Relaxed surfaces of Fe2TaGa (Fm-3m)

Miller indices refer to the conventional cell with roughly a = 5.9 Å. A slab's termination, or an adsorbate's site, needn't be the most stable one. Unless it was free, the lattice is the bulk crystal's, which may come from another functional.

A (110) slab (12 Fe, 6 Ga and 6 Ta atoms), relaxed in r2SCAN:
24
Lattice="4.2469 0 0 0 5.9043 0 0 0 25.5173" pbc="T T F"
Fe 2.123 1.528 7.375
Ga 0 2.952 7.444
Fe 2.123 4.376 7.375
Ta 0 0 7.579
Ga 2.123 0 9.593
Fe 0 1.466 9.573
Ta 2.123 2.952 9.567
Fe 0 4.439 9.573
Ta 0 0 11.703
Fe 2.123 1.486 11.688
Ga 0 2.952 11.71
Fe 2.123 4.418 11.688
Ga 2.123 0 13.807
Fe 0 1.466 13.829
Ta 2.123 2.952 13.814
Fe 0 4.438 13.829
Fe 2.123 1.486 15.944
Ga 0 2.952 15.924
Fe 2.123 4.418 15.944
Ta 0 0 15.95
Ta 2.123 2.952 17.938
Ga 2.123 0 18.073
Fe 0 1.424 18.142
Fe 0 4.48 18.142

A (110) slab with O added as an adsorbate (24 Fe, 12 Ga, 1 O and 12 Ta atoms), relaxed in r2SCAN with the first 24 atoms held:
49
Lattice="4.2469 5.9043 0 -4.2469 5.9043 0 0 0 25.5173" pbc="T T F"
Fe -2.123 4.376 6.125
Fe 2.123 4.376 6.125
Fe -2.123 7.433 6.125
Fe 2.123 7.433 6.125
Ga 0 2.952 6.194
Ga 0 8.856 6.194
Ta 0 0 6.329
Ta 0 5.904 6.329
Fe 0 1.466 8.323
Ta -2.123 2.952 8.317
Ta 2.123 2.952 8.317
Fe 0 4.439 8.323
Ga -2.123 5.904 8.343
Ga 2.123 5.904 8.343
Fe 0 7.37 8.323
Fe 0 10.343 8.323
Fe -2.123 4.418 10.438
Fe 2.123 4.418 10.438
Fe -2.123 7.391 10.438
Fe 2.123 7.391 10.438
Ta 0 0 10.453
Ga 0 2.952 10.46
Ta 0 5.904 10.453
Ga 0 8.857 10.46
Fe 0.002 1.45 12.567
Ta -2.123 2.952 12.56
Fe 0.002 4.454 12.567
Ga -2.121 5.904 12.57
Ga 2.126 5.904 12.57
Fe 0.002 7.387 12.576
Ta -2.12 8.856 12.559
Fe 0.002 10.326 12.576
Ga 0.004 2.952 14.569
Fe -2.073 4.394 14.738
Fe 2.083 4.393 14.737
Ta 0.005 5.954 14.681
Fe -2.164 7.415 14.737
Fe 2.174 7.415 14.738
Ga 0.005 8.856 14.686
Ta 0.005 11.759 14.681
Ta -2.009 2.952 16.777
Ta 2.023 2.952 16.775
Ga -2.117 5.904 16.817
Ga 2.13 5.904 16.817
Fe 0.007 1.194 16.897
Fe 0.007 4.71 16.897
Fe 0.007 7.425 16.89
Fe 0.007 10.288 16.89
O 0.008 2.952 17.679
